Relaxed structures: amorphous Hf74Ge15Nb11 oxide

A learned potential made each cell by melting and quenching, and DFT then relaxed it at 0 K.

A cell of the glass, with its volume free (Ge5Hf24Nb4O68), relaxed in r2SCAN+rVV10:
101
Lattice="10.9324 0 0 0 10.9324 0 0 0 10.9324" pbc="T T T"
Hf 5.031 7.641 0.215
O 9.801 4.904 0.336
O 1.108 6.14 0.339
O 7.257 3.628 0.582
O 0.544 0.528 0.735
O 3.117 0.929 0.824
Hf 9.197 3.03 0.832
O 6.575 6.446 0.899
O 1.553 9.067 1.03
Hf 2.965 5.435 1.093
O 6.332 9.078 1.082
Hf 5.021 10.9 1.069
Hf 1.747 2.375 1.241
Nb 8.028 8.21 1.447
O 4.627 4.34 1.496
Ge 6.295 4.792 1.554
O 3.663 7.236 1.717
Hf 10.882 5.632 1.971
O 9.05 9.616 2.045
O 1.513 4.319 2.086
O 9.142 6.738 2.068
O 8.926 1.334 2.366
O 4.014 9.75 2.432
Hf 10.634 10.833 2.414
O 6.235 0.544 2.55
Nb 2.518 8.76 2.569
O 9.56 3.998 2.664
O 0.479 1.888 2.767
O 1.28 7.16 3.055
O 2.921 2.561 3.206
O 6.925 4.703 3.167
O 1.366 10.183 3.378
Ge 7.651 0.442 3.484
O 7.374 7.655 3.504
Hf 8.374 5.871 3.859
Hf 9.698 2.589 4.121
O 10.452 5.81 4.092
O 4.207 5.313 4.196
O 3.477 0.367 4.412
O 10.375 0.58 4.448
Hf 1.629 1.115 4.522
O 7.835 1.785 4.626
Nb 3.684 3.538 4.593
Ge 0.381 7.255 4.617
O 3.451 8.37 4.605
O 8.256 10.137 4.575
O 10.362 8.664 4.813
O 0.429 2.905 5.142
O 5.295 2.874 5.197
O 5.82 9.796 5.193
Ge 4.118 9.939 5.202
O 8.748 3.947 5.44
Hf 7.267 8.466 5.389
O 2.415 4.768 5.637
Hf 3.633 6.594 5.716
O 8.408 6.648 5.714
O 2.707 2.332 5.924
O 1.544 7.205 5.915
Hf 6.987 2.857 6.142
Hf 10.048 10.256 6.142
O 5.704 7.187 6.221
O 1.142 0.155 6.282
Ge 1.084 3.917 6.424
O -0.001 5.259 6.656
O 3.751 10.352 6.903
O 7.01 4.604 7.132
O 8.337 9.145 7.053
Hf 9.009 5.224 7.156
O 9.527 0.95 7.257
O 4.26 5.283 7.348
O 3.335 7.667 7.472
O 10.786 8.876 7.645
Hf 2.404 1.109 7.654
O 6.776 1.925 7.819
O 0.991 2.87 7.876
Hf 5.984 6.19 7.958
Hf 1.312 7.431 7.967
O 7.963 6.599 8.345
O 3.607 2.707 8.389
O 9.661 3.925 8.632
O 1.931 5.455 8.574
Hf 3.976 9.204 8.583
Hf 9.141 8.154 8.678
Hf 10.237 1.901 8.792
O 10.512 6.619 8.897
Nb 3.655 4.394 9.02
O 3.377 0.178 9.139
O 0.895 0.62 9.07
O 5.549 7.895 9.132
O 2.054 8.815 9.25
O 5.585 4.352 9.394
Hf 6.659 2.533 9.678
Hf 0.367 4.82 9.826
O 8.61 1.909 10.113
O 3.927 6.101 10.332
Hf 1.981 10.501 10.521
O 5.761 1.128 10.577
O 2.467 3.859 10.623
O 8.664 8.4 10.599
O 4.108 9.437 10.732
O 0.123 2.848 10.763

A cell of the glass, with its volume free (Ge5Hf25Nb4O70), relaxed in r2SCAN+rVV10:
104
Lattice="10.9692 0 0 0 10.9692 0 0 0 10.9692" pbc="T T T"
O 2.27 5.496 0.022
O 9.828 5.954 0.276
O 0.805 7.74 0.31
Hf 10.543 0.76 0.376
O 4.618 7.645 0.45
Hf 6.43 1.146 0.609
Hf 3.219 3.731 0.704
O 0.962 10.287 0.838
O 7.063 9.998 0.951
Nb 0.693 5.966 1.153
O 4.752 0.237 1.435
Hf 6.305 8.033 1.413
Hf 10.511 8.839 1.561
O 9.527 10.607 1.624
O 10.921 2.05 1.831
O 8.583 8.037 1.816
O 5.283 2.7 1.852
O 6.781 6.049 1.896
O 4.269 5.013 2.048
O 2.591 2.275 2.099
O 1.76 4.499 2.09
O 10.404 4.627 2.161
O 7.502 1.087 2.362
Hf 8.794 5.94 2.366
O 2.06 7.024 2.473
O 7.955 3.903 2.626
O 10.712 7.005 2.677
Nb 3.901 1.157 2.78
Hf 6.023 4.35 2.94
Ge 3.615 6.368 2.911
Hf 8.131 10.125 2.999
Nb 0.624 3.26 3.066
O 4.819 7.565 3.127
O 6.614 8.903 3.316
O 2.712 10.968 3.542
O 10.075 9.476 3.63
Hf 8.165 2.24 3.827
O 9.98 2.771 4.324
O 8.082 6.244 4.266
O 2.9 5.654 4.411
Hf 1.083 6.732 4.422
O 0.239 4.938 4.635
O 5.429 5.411 4.593
O 4.221 1.734 4.744
O 1.481 2.592 4.661
O 6.553 2.964 4.682
O 8.052 0.343 4.758
Hf 6.201 7.396 4.753
O 1.591 8.706 5.013
Ge 10.893 9.339 5.189
Hf 2.379 0.781 5.402
O 0.481 0.117 5.51
O 10.421 7.506 5.456
O 7.673 8.556 5.57
O 4.475 7.509 5.991
Hf 10.904 3.42 6.092
Hf 3.962 5.592 6.144
Hf 8.898 6.47 6.158
Hf 5.554 2.207 6.318
O 3.371 10.43 6.42
O 1.944 6.726 6.492
O 9.787 9.734 6.555
Hf 7.817 10.221 6.553
O 6.894 6.512 6.703
O 6.055 0.281 6.937
O 4.877 3.968 7.016
O 1.609 4.072 6.966
O 9.703 4.811 6.977
Hf 2.929 8.66 7.131
O 9.878 2.054 7.203
O 1.656 1.442 7.362
Hf 10.823 0.245 7.56
O 7.026 2.805 7.619
Ge 1.597 5.573 7.822
O 1.106 9.531 7.882
O 4.26 1.547 8.152
O 3.298 5.601 8.206
O 8.984 6.988 8.198
O 4.685 9.069 8.161
O 7.35 9.054 8.207
O 8.759 0.135 8.332
Ge 4.911 10.778 8.449
Nb 7.071 7.187 8.592
Ge 2.529 1.389 8.93
Hf 8.399 2.094 8.915
Hf 5.877 4.126 8.94
O 5.435 6.291 8.878
O 0.472 5.929 9.023
O 7.556 5.185 9.241
O 2.578 7.968 9.193
Hf 9.59 5.275 9.343
O 0.53 0.591 9.516
O 3.049 10.744 9.497
O 9.731 3.325 9.666
O 6.131 0.035 9.751
Hf 1.309 9.396 9.93
Hf 3.774 6.567 10.04
Hf 8.03 9.838 10.031
O 2.472 2.591 10.187
O 6.684 2.674 10.174
O 10.001 9.434 10.335
O 4.582 4.483 10.412
O 7.239 7.884 10.416
O 8.518 0.934 10.683

A cell of the glass, with its volume free (Ge5Hf25Nb4O70), relaxed in r2SCAN+rVV10:
104
Lattice="10.9754 0 0 0 10.9754 0 0 0 10.9754" pbc="T T T"
O 6.649 5.455 0.243
O 5.338 2.916 0.353
O 1.749 9.746 0.362
O 4.573 9.955 0.535
Hf 4.657 1.059 0.558
O 1.756 7.146 0.664
O 8.588 1.822 0.823
Nb 1.734 5.228 0.891
O 0.968 3.343 1.024
O 9.436 4.843 1.076
Hf 5.185 6.173 1.432
Nb 9.985 2.818 1.465
Hf 1.424 0.438 1.607
O 7.681 9.497 1.574
O 3.157 1.31 1.717
O 3.335 5.271 1.691
O 3.952 7.875 1.734
Hf 0.225 8.009 1.8
O 5.913 0.499 2.135
Hf 5.717 9.417 2.147
O 6.391 7.473 2.377
O 10.896 9.869 2.374
O 10.801 1.408 2.488
O 0.605 5.663 2.546
O 9.489 7.285 2.607
O 5.452 4.897 2.877
Ge 9.63 5.418 2.949
O 9.687 3.616 3.181
Ge 3.193 7.918 3.321
O 6.931 2.755 3.523
O 1.46 7.919 3.503
O 1.752 0.189 3.587
O 7.963 5.675 3.676
O 4.079 9.382 3.699
Hf 6.771 0.726 3.983
Hf 7.733 7.782 3.996
O 6.733 9.622 4.026
Hf 10.639 10.877 4.159
Nb 6.514 4.361 4.254
O 8.784 0.846 4.399
O 3.393 6.611 4.478
O 4.719 0.837 4.555
Hf 1.328 5.886 4.68
O 10.303 5.737 4.751
O 9.414 9.31 4.865
O 6.165 6.88 5.001
Hf 3.017 10.687 4.97
O 1.775 4.035 5.255
O 10.916 1.556 5.519
O 5.187 3.944 5.545
O 0.982 10.006 5.577
O 7.947 4.048 5.809
O 6.838 1.579 5.929
Hf 8.829 2.197 6.004
Hf 4.895 2.058 6.141
O 8.46 7.393 6.062
O 2.713 1.344 6.18
Hf 4.638 7.327 6.158
O 3.292 8.95 6.23
Nb 0.975 2.803 6.452
O 1.117 6.763 6.496
Hf 9.057 5.519 6.556
Ge 9.005 9.02 6.587
O 10.302 3.701 6.704
Hf 1.37 8.734 7.031
O 3.794 5.948 7.199
O 7.667 9.897 7.242
O 4.854 0.286 7.281
O 5.752 7.929 7.733
O 10.357 8.971 7.722
O 8.939 1.553 7.829
O 4.006 2.68 7.896
O 1.574 4.413 8.045
O 1.261 1.895 8.162
O 7.841 5.627 8.231
O 10.202 5.972 8.205
Hf 3.095 0.628 8.298
Hf 6.016 10.02 8.399
O 1.548 10.252 8.405
Hf 3.659 4.489 8.477
Ge 0.95 6.06 8.5
O 1.827 7.579 8.889
O 5.514 4.839 9.067
O 3.983 9.756 9.086
Hf 6.525 6.801 9.288
O 6.53 0.654 9.653
Hf 8.38 1.466 9.723
O 7.802 3.481 9.762
O 6.719 8.799 9.896
Hf 0.212 10.1 9.886
Hf 1.202 2.837 9.961
Hf 9.27 5.122 9.959
O 9.207 10.556 9.962
O 3.107 1.433 10.081
O 10.159 3.107 10.093
O 0.442 5.409 10.196
O 2.738 4.294 10.304
O 8.396 6.954 10.319
Ge 6.272 3.951 10.391
O 4.669 7.021 10.422
Hf 3.337 8.543 10.595
O 0.493 0.954 10.739
O 10.455 8.514 10.934
Hf 8.43 8.906 10.911

A cell of the glass, with its volume free (Ge5Hf25Nb2O65), relaxed in r2SCAN+rVV10:
97
Lattice="10.7824 0 0 0 10.7824 0 0 0 10.7824" pbc="T T T"
Hf 5.038 6.776 0.15
O 8.664 7.684 0.088
O 10.194 2.592 0.29
Hf 3.338 3.898 0.34
O 6.063 8.595 0.377
O 1.478 4.667 0.576
O 3.377 9.988 0.736
Hf 9.224 0.907 0.863
O 2.505 1.977 1.028
O 7.564 10.484 0.983
Ge 10.435 4.354 1.167
Ge 1.705 6.427 1.191
O 5.06 3.382 1.266
O 6.49 5.906 1.328
O 3.477 6.01 1.27
Hf 5.215 10.152 1.434
O 8.622 4.54 1.597
O 0.023 6.104 1.868
O 10.567 0.673 2.477
O 1.773 7.562 2.647
Hf 1.349 2.031 2.695
O 0.251 3.577 2.666
O 5.253 0.913 2.756
Nb 5.269 2.82 3
O 8.572 6.905 3.03
Hf 7.368 5.174 3.142
O 6.085 9.301 3.154
O 7.185 2.85 3.35
Hf 10.538 7.493 3.39
O 3.26 2.806 3.482
O 3.688 9.731 3.452
O 9.445 9.21 3.664
O 5.338 4.578 3.826
Ge 2.705 8.403 3.928
Hf 7.544 8.344 4.002
O 6.428 6.677 4.339
O 1.134 9.029 4.478
O 1.317 1.436 4.624
Hf 5.182 10.688 4.613
O 8.575 4.564 4.689
Hf 10.642 10.625 4.655
O 3.501 7.136 4.805
O 7.322 0.121 4.898
O 5.375 2.03 5.076
O 9.564 1.545 5.19
O 10.517 6.794 5.184
Hf 7.623 2.126 5.357
Hf 4.895 5.87 5.414
Hf 3.251 2.502 5.492
O 3.556 0.418 5.751
O 1.541 3.718 5.93
O 7.891 8.128 5.972
O 5.656 9.449 6.196
Ge 8.381 4.861 6.382
O 9.595 9.884 6.357
O 3.964 4.259 6.512
O 6.611 4.708 6.453
Hf 0.237 2.26 6.553
O 0.905 0.07 6.658
Hf 9.74 7.685 6.726
O 8.856 3.245 6.936
Hf 7.561 10.002 6.86
O 7.171 1.181 7.206
O 5.138 6.756 7.25
Ge 2.666 0.06 7.316
O 2.313 1.914 7.277
O 2.987 8.992 7.319
O 9.003 6.021 7.499
Hf 2.274 4.076 7.903
Hf 4.876 8.66 7.921
O 0.359 8.326 7.977
O 10.033 1.397 8.235
O 0.337 3.633 8.181
O 2.129 5.999 8.201
O 4.171 0.218 8.445
Hf 5.837 4.916 8.373
Hf 10.53 10.281 8.394
O 8.726 9.126 8.468
O 5.452 2.982 8.561
O 6.467 9.78 8.775
Hf 2.042 7.768 8.892
Hf 6.182 1.308 9.048
O 1.7 10.523 9.1
Hf 9.36 3.174 9.178
O 7.625 4.33 9.258
O 2.903 2.891 9.498
O 6.526 6.564 9.522
O 3.982 7.941 9.583
O 4.364 5.128 9.802
O 7.97 1.694 9.998
Hf 3.121 0.707 10.284
O 9.881 4.943 10.273
Nb 7.842 9.184 10.308
O 9.757 10.279 10.419
Hf 8.049 5.728 10.716
O 1.363 7.542 10.699
O 5.158 0.856 10.754

A cell of the glass, with its volume free (Ge5Hf24Nb4O68), relaxed in r2SCAN+rVV10:
101
Lattice="10.8942 0 0 0 10.8942 0 0 0 10.8942" pbc="T T T"
Hf 2.825 0.543 0.05
O 9.59 1.191 0.014
O 7.005 2.41 0.155
O 1.118 4.704 0.239
O 6.016 5.435 0.53
O 9.721 6.732 0.531
Nb 8.015 8.316 0.477
Hf 5.396 3.389 0.646
O 9.38 3.97 0.564
O 7.11 9.9 0.633
O 1.167 1.712 0.707
O 3.99 9.872 0.686
O 4.463 1.508 0.802
Hf 2.62 5.993 0.973
O 1.53 10.172 1.044
Hf 10.518 10.767 1.076
O 1.454 7.687 1.324
O 3.622 4.294 1.566
Hf 5.579 10.737 1.593
Ge 10.692 7.526 1.804
O 9.614 8.926 1.83
O 7.234 7.405 1.905
O 4.021 7.139 1.994
Hf 3.036 9.052 2.339
Nb 9.263 3.863 2.426
O 6.151 3.882 2.535
Hf 5.602 5.946 2.521
O 10.15 0.343 2.934
O 1.814 5.675 2.878
O 8.527 5.391 2.978
O 6.356 0.757 3.143
O 5.098 9.389 3.051
O 8.327 2.397 3.279
O 10.853 3.701 3.27
O 3.027 10.842 3.262
O 10.452 7.07 3.498
Hf 2.868 4.003 3.555
O 4.268 2.558 3.816
Hf 8.271 7.28 3.905
Ge 9.191 1.057 4.138
Hf 6.284 2.548 4.1
O 4.287 5.333 4.089
O 2.14 8.329 4.072
O 7.772 9.134 4.08
O 6.509 6.351 4.298
O 1.867 2.377 4.441
Hf 1.313 6.552 4.601
Hf 6.185 10.03 4.797
Hf 3.33 1.035 4.858
O 7.925 0.526 5.2
O 1.787 4.718 5.231
O 10.195 1.741 5.36
O 5.493 1.163 5.508
Nb 0.395 3.294 5.496
O 7.286 3.295 5.74
O 9.974 4.605 5.793
O 8.736 6.974 5.8
Hf 5.034 6.195 5.886
O 5.787 8.17 5.919
O 4.06 10.085 5.878
O 3.06 6.92 6.015
Hf 2.372 8.954 6.077
O 1.614 10.844 6.081
O 0.458 7.821 6.181
O 4.901 4.295 6.562
O 3.347 1.672 6.945
O 6.594 10.305 6.93
Hf 7.264 1.493 6.959
Hf 8.35 4.679 7.018
Ge 9.845 7.532 7.002
O 0.92 2.784 7.171
O 6.904 6.029 7.339
Hf 4.687 0.018 7.725
Hf 1.544 0.991 7.778
Hf 6.509 8.368 7.771
O 8.894 8.875 7.751
O 8.482 2.849 7.859
Hf 3.981 3.36 7.958
O 2.719 4.914 8.046
O 9.73 6.126 8.043
O 2.501 8.543 7.988
O 4.878 6.831 8.096
O 5.637 1.749 8.154
Nb 2.745 6.718 8.568
O 0.06 10.862 8.554
O 8.19 0.607 8.697
O 5.29 9.413 8.853
Ge 9.377 10.258 8.867
O 3 0.081 8.998
O 8.085 4.782 9.338
O 10.612 3.423 9.402
Hf 6.186 5.71 9.411
O 0.998 6.582 9.364
O 2.439 2.443 9.501
O 5.077 3.996 9.557
O 7.237 7.563 9.796
Hf 8.604 2.578 9.923
Hf 10.256 5.44 9.92
O 3.62 6.53 10.225
O 9.538 9.424 10.398
Ge 1.086 3.067 10.477

A cell of the glass, with its volume free (Ge5Hf24Nb4O68), relaxed in r2SCAN+rVV10:
101
Lattice="10.7885 0 0 0 10.7885 0 0 0 10.7885" pbc="T T T"
O 8.232 2.489 0.114
O 3.093 5.348 0.143
O 6.524 8.813 0.4
O 5.907 0.975 0.926
Hf 9.638 4.008 0.934
Hf 1.371 1.689 0.984
O 2.036 8.158 1.06
O 3.191 2.826 1.189
O 9.276 5.98 1.321
Hf 0.316 7.053 1.282
Ge 2.387 4.426 1.404
O 6.607 5.984 1.356
Nb 7.969 7.695 1.363
O 7.943 10.514 1.432
O 9.686 8.431 1.49
O 1.51 10.585 1.451
O 0.721 4.95 1.617
O 4.054 9.859 1.554
O 10.181 1.908 1.861
Hf 8.052 1.598 2.031
O 8.12 3.683 2.325
Hf 5.989 10.031 2.285
O 7.047 8.288 2.823
Hf 2.511 9.383 2.789
O 1.591 2.464 2.964
O 5.165 3.504 3.029
O 2.994 4.89 2.99
Hf 6.718 4.86 3.17
O 4.04 7.636 3.232
O 6.582 1.032 3.397
O 1.342 7.453 3.405
O 3.4 0.822 3.676
Nb 3.579 2.741 3.691
O 8.417 6.022 3.693
Ge 2.831 6.502 3.734
Hf 0.058 1.306 3.831
O 0.646 10.222 3.853
O 8.876 1.56 4.131
O 5.273 9.65 4.132
O 5.876 5.966 4.704
O 2.811 9.323 4.87
O 7.236 3.892 4.972
O 0.315 5.241 5.043
O 9.93 8.062 4.967
Nb 9.528 6.307 5.078
Hf 7.127 1.9 5.161
O 4.928 2.042 5.197
Hf 5.232 7.829 5.165
O 3.019 3.596 5.317
O 3.191 6.286 5.411
Hf 0.927 8.906 5.438
Hf 4.301 10.782 5.422
O 0.632 1.867 5.582
O 7.133 8.465 5.579
O 6.359 0.321 6.241
Hf 1.757 5.187 6.465
Hf 6.482 5.172 6.563
O 8.439 6.033 6.624
O 1.291 7.334 6.695
O 4.53 9.193 6.705
Ge 7.429 9.738 6.692
O 9.013 10.418 6.756
Hf 4.186 2.886 6.946
O 0.975 10.27 6.853
O 3.184 1.045 6.957
Ge 1.419 1.306 7.018
O 5.638 7.007 7.089
O 6.254 3.105 7.152
O 4.445 4.842 7.318
O 1.721 3.27 7.473
O 8.969 2.766 7.826
O 10.781 5.243 7.769
O 9.976 8.092 8.184
O 6.898 9.358 8.389
Hf 10.2 10.177 8.414
O 0.38 1.3 8.454
O 2.423 5.765 8.451
Hf 5.056 8.417 8.456
Hf 10.699 3.35 8.619
O 7.248 5.181 8.558
Hf 9.182 6.268 8.63
Hf 1.269 7.566 8.703
O 3.882 3.063 9.063
Hf 7.475 3.084 9.07
O 6.273 1.444 9.193
O 3.159 8.24 9.155
Nb 3.948 5.002 9.265
O 0.992 9.447 9.536
O 5.128 6.56 9.629
O 4.684 10.286 9.719
O 8.918 10.772 9.706
O 9.275 4.492 9.786
O 0.18 6.662 10.114
O 7.905 6.98 10.131
O 5.801 4.127 10.245
Hf 7.065 10.552 10.22
O 2.63 0.942 10.294
Hf 4.565 1.54 10.334
Ge 6.574 5.766 10.334
O 0.509 3.101 10.566
Hf 2.778 9.691 10.583
